Relaxed surfaces of ZrTaC2 (R-3m)

Miller indices refer to the conventional cell with roughly a = 3.2 Å, c = 15.9 Å. A slab's termination, or an adsorbate's site, needn't be the most stable one. Unless it was free, the lattice is the bulk crystal's, which may come from another functional.

A (10-14) slab with N added as an adsorbate (C16NTa8Zr8), relaxed in RPBE with the first 16 atoms held:
33
Lattice="6.5001 0 0 0 6.5224 0 0 0 21.9911" pbc="T T F"
C 0 3.38 6.25
C 3.25 3.38 6.25
Zr 1.625 1.658 6.346
Zr 4.875 1.658 6.346
C 0 6.484 6.294
C 3.25 6.484 6.294
Ta 1.625 4.93 6.459
Ta 4.875 4.93 6.459
C 1.625 4.968 8.519
C 4.875 4.968 8.519
Ta 0 0.054 8.636
Ta 3.25 0.054 8.636
C 1.625 1.601 8.585
C 4.875 1.601 8.585
Zr 0 3.255 8.636
Zr 3.25 3.255 8.636
Ta 4.875 1.605 10.834
Zr 1.625 4.938 10.838
Zr 4.875 4.937 10.85
C 3.258 0.062 10.898
C 6.491 0.062 10.898
Ta 1.625 1.611 10.885
C 0 3.22 10.952
C 3.249 3.22 10.952
Ta 3.293 3.205 13.009
Ta 6.456 3.206 13.01
C 1.625 1.76 13.127
Zr 3.268 0.002 13.197
Zr 6.479 0.002 13.198
C 4.875 1.688 13.208
C 4.875 4.795 13.25
C 1.625 4.737 13.548
N 1.623 5.725 14.439

A (10-14) slab with N added as an adsorbate (C16NTa8Zr8), relaxed in RPBE with the first 16 atoms held:
33
Lattice="6.5001 0 0 0 6.5224 0 0 0 21.9911" pbc="T T F"
C 0 3.38 6.25
C 3.25 3.38 6.25
Zr 1.625 1.658 6.346
Zr 4.875 1.658 6.346
C 0 6.484 6.294
C 3.25 6.484 6.294
Ta 1.625 4.93 6.459
Ta 4.875 4.93 6.459
C 1.625 4.968 8.519
C 4.875 4.968 8.519
Ta 0 0.054 8.636
Ta 3.25 0.054 8.636
C 1.625 1.601 8.585
C 4.875 1.601 8.585
Zr 0 3.255 8.636
Zr 3.25 3.255 8.636
Ta 1.609 1.613 10.831
C 3.253 0.059 10.886
C 6.493 0.071 10.899
Ta 4.894 1.621 10.851
Zr 1.608 4.921 10.868
Zr 4.886 4.925 10.861
C 3.248 3.218 10.952
C 6.495 3.205 10.958
Ta 3.181 3.227 13.003
Zr 3.208 0.042 13.109
Ta 0.017 3.213 13.081
Zr 6.492 0.03 13.193
C 1.604 1.704 13.213
C 4.872 1.706 13.196
C 1.705 4.806 13.178
C 4.811 4.808 13.423
N 5.783 4.776 14.362

A (10-14) slab with N added as an adsorbate (C16NTa8Zr8), relaxed in RPBE with the first 16 atoms held:
33
Lattice="6.5001 0 0 0 6.5224 0 0 0 21.9911" pbc="T T F"
C 0 3.38 6.25
C 3.25 3.38 6.25
Zr 1.625 1.658 6.346
Zr 4.875 1.658 6.346
C 0 6.484 6.294
C 3.25 6.484 6.294
Ta 1.625 4.93 6.459
Ta 4.875 4.93 6.459
C 1.625 4.968 8.519
C 4.875 4.968 8.519
Ta 0 0.054 8.636
Ta 3.25 0.054 8.636
C 1.625 1.601 8.585
C 4.875 1.601 8.585
Zr 0 3.255 8.636
Zr 3.25 3.255 8.636
Ta 4.875 1.628 10.83
Zr 4.875 4.921 10.839
C 0.001 0.062 10.878
C 3.249 0.062 10.878
Ta 1.625 1.636 10.887
Zr 1.625 4.912 10.86
C 3.262 3.224 10.954
C 6.488 3.224 10.954
Zr 3.278 0.06 13.101
Zr 6.472 0.06 13.101
C 1.625 1.629 13.126
Ta 3.316 3.248 13.068
Ta 6.434 3.248 13.068
C 4.875 1.725 13.209
C 4.875 4.807 13.251
C 1.625 4.881 13.372
N 1.625 3.903 14.303
